Relaxed structures: I4/mmm In(101) on Fd-3m ZnFe2O4(111)

6 cells of In(101) on 2 of ZnFe2O4(111), with [1-3-1] along [1-10]; the film is strained by +3.7% and +3.0% in the plane and −5.7% along its normal. The learned potential PET-MAD placed the film on the substrate, for up to three pairs of terminations. DFT then relaxed up to 6 Å on each side of the interface, with the rest of the substrate held and the rest of the film rigid, and the same atoms of each slab alone.

The interface (Fe40In30O80Zn20), relaxed in r2SCAN+rVV10:
170
Lattice="5.9218 0 0 0 10.3153 0 0 0 50.4" pbc="T T F"
O 3.689 1.319 6.686
Fe 4.37 2.415 7.9
Zn 3.238 10.259 7.899
Zn 1.456 4.38 8.726
O 5.764 3.353 8.829
O 3.119 3.445 8.977
O 2.797 8.77 8.988
O 4.545 6.098 9.135
O 1.508 6.214 9.068
O 1.605 0.912 9.227
O 4.476 1.043 9.243
Fe 3.05 7.052 9.844
Fe 4.412 4.43 10.134
Fe 0.076 1.738 10.158
Fe 0.087 6.781 10.188
Fe 3.021 1.814 10.295
Fe 1.712 9.608 10.287
O 1.432 7.886 11.084
O 4.504 2.749 11.18
O 4.484 7.673 11.218
O 0.226 0.148 11.336
O 1.498 2.542 11.307
O 3.111 5.348 11.286
O 5.806 5.266 11.342
O 2.918 0.214 11.466
Zn 4.542 9.5 11.926
Zn 1.544 4.413 11.964
Fe 4.403 6.14 12.523
Fe 1.487 0.986 12.605
Zn 4.449 2.721 13.147
Zn 1.475 7.86 13.11
O 0.118 1.772 13.802
O 2.842 1.772 13.802
O 4.441 4.566 13.796
O 3.079 6.929 13.802
O 5.803 6.929 13.802
O 1.481 9.723 13.796
O 1.481 4.419 13.899
O 4.441 9.576 13.899
Fe 0 0.116 14.963
Fe 2.961 0.116 14.963
Fe 1.481 2.695 14.963
Fe 0 5.274 14.963
Fe 2.961 5.274 14.963
Fe 4.441 7.853 14.963
O 1.481 0.972 16.026
O 4.441 6.129 16.026
O 4.441 0.825 16.129
O 0.118 3.619 16.123
O 2.842 3.619 16.123
O 1.481 5.982 16.129
O 3.079 8.776 16.123
O 5.803 8.776 16.123
Zn 4.441 2.681 16.781
Zn 1.481 7.838 16.781
Fe 1.481 4.395 17.387
Fe 4.441 9.553 17.387
Zn 1.481 0.952 17.993
Zn 4.441 6.109 17.993
O 1.481 2.808 18.645
O 4.441 7.965 18.645
O 3.079 0.014 18.651
O 5.803 0.014 18.651
O 4.441 2.661 18.748
O 0.118 5.171 18.651
O 2.842 5.171 18.651
O 1.481 7.818 18.748
Fe 4.441 0.937 19.811
Fe 0 3.516 19.811
Fe 2.961 3.516 19.811
Fe 1.481 6.095 19.811
Fe 0 8.674 19.811
Fe 2.961 8.674 19.811
O 1.481 4.371 20.875
O 4.441 9.529 20.875
O 3.079 1.861 20.972
O 5.803 1.861 20.972
O 4.441 4.224 20.978
O 0.118 7.018 20.972
O 2.842 7.018 20.972
O 1.481 9.382 20.978
Zn 1.481 0.923 21.63
Zn 4.441 6.08 21.63
Fe 4.441 2.637 22.236
Fe 1.481 7.795 22.236
Zn 1.481 4.351 22.842
Zn 4.441 9.509 22.842
O 4.441 1.05 23.494
O 3.079 3.413 23.5
O 5.803 3.413 23.5
O 1.481 6.207 23.494
O 0.118 8.571 23.5
O 2.842 8.571 23.5
O 1.481 0.903 23.597
O 4.441 6.06 23.597
Fe 0 1.758 24.66
Fe 2.961 1.758 24.66
Fe 4.441 4.337 24.66
Fe 0 6.916 24.66
Fe 2.961 6.916 24.66
Fe 1.481 9.494 24.66
O 4.441 2.613 25.724
O 1.481 7.771 25.724
O 0.118 0.103 25.821
O 2.842 0.103 25.821
O 1.481 2.466 25.827
O 3.079 5.26 25.821
O 5.803 5.26 25.821
O 4.441 7.624 25.827
Zn 1.482 4.324 26.448
Zn 4.439 9.476 26.461
Fe 1.463 0.881 27.089
Fe 4.436 6.03 27.06
Zn 4.505 2.629 27.663
Zn 1.552 7.789 27.669
O 2.873 1.729 28.329
O 4.44 4.462 28.34
O 5.878 6.82 28.286
O 0.12 1.634 28.393
O 1.483 4.289 28.416
O 3.124 6.868 28.35
O 1.537 9.608 28.385
O 4.434 9.43 28.486
Fe 3.05 0.159 29.392
Fe 4.609 7.725 29.398
Fe 1.475 2.618 29.532
Fe 0.012 5.168 29.454
Fe 2.934 5.211 29.47
Fe 0.043 10.296 29.581
O 4.431 6.091 30.535
O 1.567 0.846 30.583
O 1.485 5.964 30.559
O 4.42 0.731 30.717
O 0.074 3.532 30.658
O 2.771 3.584 30.735
O 5.708 8.637 30.785
Zn 4.385 2.616 31.196
Zn 0.98 7.404 31.763
Fe 1.265 4.472 31.962
In 4.887 9.793 32.532
In 4.013 5.922 32.642
In 1.88 0.721 32.711
O 0.246 5.794 32.953
In 2.599 8.323 33.731
In 5.546 2.217 33.891
In 2.865 3.382 33.865
In 0.796 6.188 35.124
In 1.018 9.939 35.98
In 3.818 1.091 36.149
In 3.993 4.986 36.144
In 4.371 8.181 36.064
In 1.072 3.087 36.281
In 0.08 1.231 38.595
In 3.041 2.95 38.595
In 0.08 4.669 38.595
In 3.041 6.388 38.595
In 0.08 8.108 38.595
In 3.041 9.827 38.595
In 2.067 1.207 41.094
In 5.028 2.927 41.094
In 2.067 4.646 41.094
In 5.028 6.365 41.094
In 2.067 8.084 41.094
In 5.028 9.803 41.094
In 4.055 1.204 43.715
In 1.094 2.923 43.715
In 4.055 4.642 43.715
In 1.094 6.361 43.715
In 4.055 8.08 43.715
In 1.094 9.8 43.715

The strained slab of I4/mmm In(101) alone (In30), relaxed in r2SCAN+rVV10:
30
Lattice="5.9218 0 0 0 10.3153 0 0 0 24" pbc="T T F"
In 2.134 1.24 6.957
In 5.096 2.958 6.956
In 2.14 4.67 6.954
In 5.101 6.4 6.957
In 2.142 8.109 6.958
In 5.102 9.839 6.956
In 4.109 1.242 9.551
In 1.146 2.959 9.553
In 4.108 4.68 9.55
In 1.148 6.396 9.551
In 4.109 8.12 9.552
In 1.148 9.835 9.55
In 0.188 1.245 11.998
In 3.149 2.964 11.998
In 0.188 4.683 11.998
In 3.149 6.402 11.998
In 0.188 8.122 11.998
In 3.149 9.841 11.998
In 2.175 1.221 14.498
In 5.136 2.941 14.498
In 2.175 4.66 14.498
In 5.136 6.379 14.498
In 2.175 8.098 14.498
In 5.136 9.818 14.498
In 4.162 1.218 17.119
In 1.201 2.937 17.119
In 4.162 4.656 17.119
In 1.201 6.375 17.119
In 4.162 8.095 17.119
In 1.201 9.814 17.119

The interface (Fe40In30O80Zn20), relaxed in r2SCAN+rVV10:
170
Lattice="5.9218 0 0 0 10.3153 0 0 0 50.4" pbc="T T F"
O 3.695 1.313 6.521
Fe 4.369 2.414 7.734
Zn 3.246 10.254 7.733
Zn 1.454 4.381 8.559
O 5.763 3.353 8.664
O 3.117 3.445 8.809
O 2.798 8.769 8.824
O 1.508 6.215 8.903
O 4.543 6.099 8.971
O 1.605 0.913 9.061
O 4.477 1.044 9.079
Fe 3.049 7.051 9.682
Fe 0.076 1.739 9.994
Fe 4.413 4.429 9.967
Fe 0.086 6.782 10.023
Fe 3.021 1.814 10.129
Fe 1.712 9.609 10.121
O 1.431 7.887 10.919
O 4.504 2.75 11.016
O 1.498 2.542 11.142
O 3.111 5.349 11.119
O 4.484 7.673 11.054
O 0.226 0.149 11.171
O 5.806 5.266 11.176
O 2.918 0.214 11.302
Zn 1.544 4.413 11.799
Zn 4.542 9.501 11.761
Fe 1.487 0.986 12.44
Fe 4.403 6.14 12.358
Zn 1.475 7.861 12.945
Zn 4.449 2.72 12.982
O 0.118 1.772 13.637
O 2.842 1.772 13.637
O 4.441 4.566 13.631
O 3.079 6.929 13.637
O 5.803 6.929 13.637
O 1.481 9.723 13.631
O 1.481 4.419 13.734
O 4.441 9.576 13.734
Fe 0 0.116 14.798
Fe 2.961 0.116 14.798
Fe 1.481 2.695 14.798
Fe 0 5.274 14.798
Fe 2.961 5.274 14.798
Fe 4.441 7.853 14.798
O 1.481 0.972 15.861
O 4.441 6.129 15.861
O 4.441 0.825 15.965
O 0.118 3.619 15.959
O 2.842 3.619 15.959
O 1.481 5.982 15.965
O 3.079 8.776 15.959
O 5.803 8.776 15.959
Zn 4.441 2.681 16.616
Zn 1.481 7.838 16.616
Fe 1.481 4.395 17.222
Fe 4.441 9.553 17.222
Zn 1.481 0.952 17.828
Zn 4.441 6.109 17.828
O 3.079 0.014 18.486
O 5.803 0.014 18.486
O 1.481 2.808 18.48
O 0.118 5.171 18.486
O 2.842 5.171 18.486
O 4.441 7.965 18.48
O 4.441 2.661 18.583
O 1.481 7.818 18.583
Fe 4.441 0.937 19.647
Fe 0 3.516 19.647
Fe 2.961 3.516 19.647
Fe 1.481 6.095 19.647
Fe 0 8.674 19.647
Fe 2.961 8.674 19.647
O 1.481 4.371 20.71
O 4.441 9.529 20.71
O 3.079 1.861 20.807
O 5.803 1.861 20.807
O 4.441 4.224 20.813
O 0.118 7.018 20.807
O 2.842 7.018 20.807
O 1.481 9.382 20.813
Zn 1.481 0.923 21.465
Zn 4.441 6.08 21.465
Fe 4.441 2.637 22.071
Fe 1.481 7.795 22.071
Zn 1.481 4.351 22.677
Zn 4.441 9.509 22.677
O 4.441 1.05 23.329
O 3.079 3.413 23.335
O 5.803 3.413 23.335
O 1.481 6.207 23.329
O 0.118 8.571 23.335
O 2.842 8.571 23.335
O 1.481 0.903 23.432
O 4.441 6.06 23.432
Fe 0 1.758 24.495
Fe 2.961 1.758 24.495
Fe 4.441 4.337 24.495
Fe 0 6.916 24.495
Fe 2.961 6.916 24.495
Fe 1.481 9.494 24.495
O 4.441 2.613 25.559
O 1.481 7.771 25.559
O 0.118 0.103 25.656
O 2.842 0.103 25.656
O 1.481 2.466 25.662
O 3.079 5.26 25.656
O 5.803 5.26 25.656
O 4.441 7.624 25.662
Zn 1.484 4.326 26.327
Zn 4.44 9.483 26.315
Fe 1.467 0.894 26.935
Fe 4.433 6.032 26.895
Zn 4.511 2.624 27.504
Zn 1.562 7.797 27.504
O 2.895 1.698 28.134
O 5.892 6.824 28.11
O 0.113 1.609 28.207
O 4.45 4.468 28.157
O 3.129 6.871 28.194
O 1.543 9.607 28.244
O 1.516 4.332 28.301
O 4.426 9.427 28.342
Fe 3.062 0.168 29.242
Fe 1.506 2.607 29.347
Fe 5.9 5.154 29.315
Fe 4.638 7.705 29.263
Fe 0.064 0 29.429
Fe 2.996 5.238 29.377
O 4.484 6.105 30.321
O 1.58 0.84 30.436
O 0.074 3.505 30.464
O 2.903 3.537 30.528
O 1.47 5.914 30.533
O 4.432 0.717 30.558
O 5.738 8.662 30.57
Zn 4.441 2.578 31.164
Fe 1.459 4.293 31.597
Zn 0.94 7.452 31.588
In 4.897 9.817 32.415
In 1.795 0.751 32.643
O 1.101 4.245 33.392
In 2.609 8.132 33.561
In 5.488 2.633 33.74
In 5.334 6.447 33.669
In 3.117 4.458 34.224
In 2.663 9.81 36.077
In 5.538 1.048 36.197
In 2.48 2.501 36.231
In 5.632 8.271 36.16
In 5.88 4.853 36.282
In 2.76 6.56 36.305
In 3.876 1.489 38.711
In 0.915 3.208 38.711
In 3.876 4.927 38.711
In 0.915 6.646 38.711
In 3.876 8.365 38.711
In 0.915 10.085 38.711
In 1.889 1.465 41.21
In 4.85 3.184 41.21
In 1.889 4.904 41.21
In 4.85 6.623 41.21
In 1.889 8.342 41.21
In 4.85 10.061 41.21
In 5.824 1.461 43.831
In 2.863 3.181 43.831
In 5.824 4.9 43.831
In 2.863 6.619 43.831
In 5.824 8.338 43.831
In 2.863 10.057 43.831
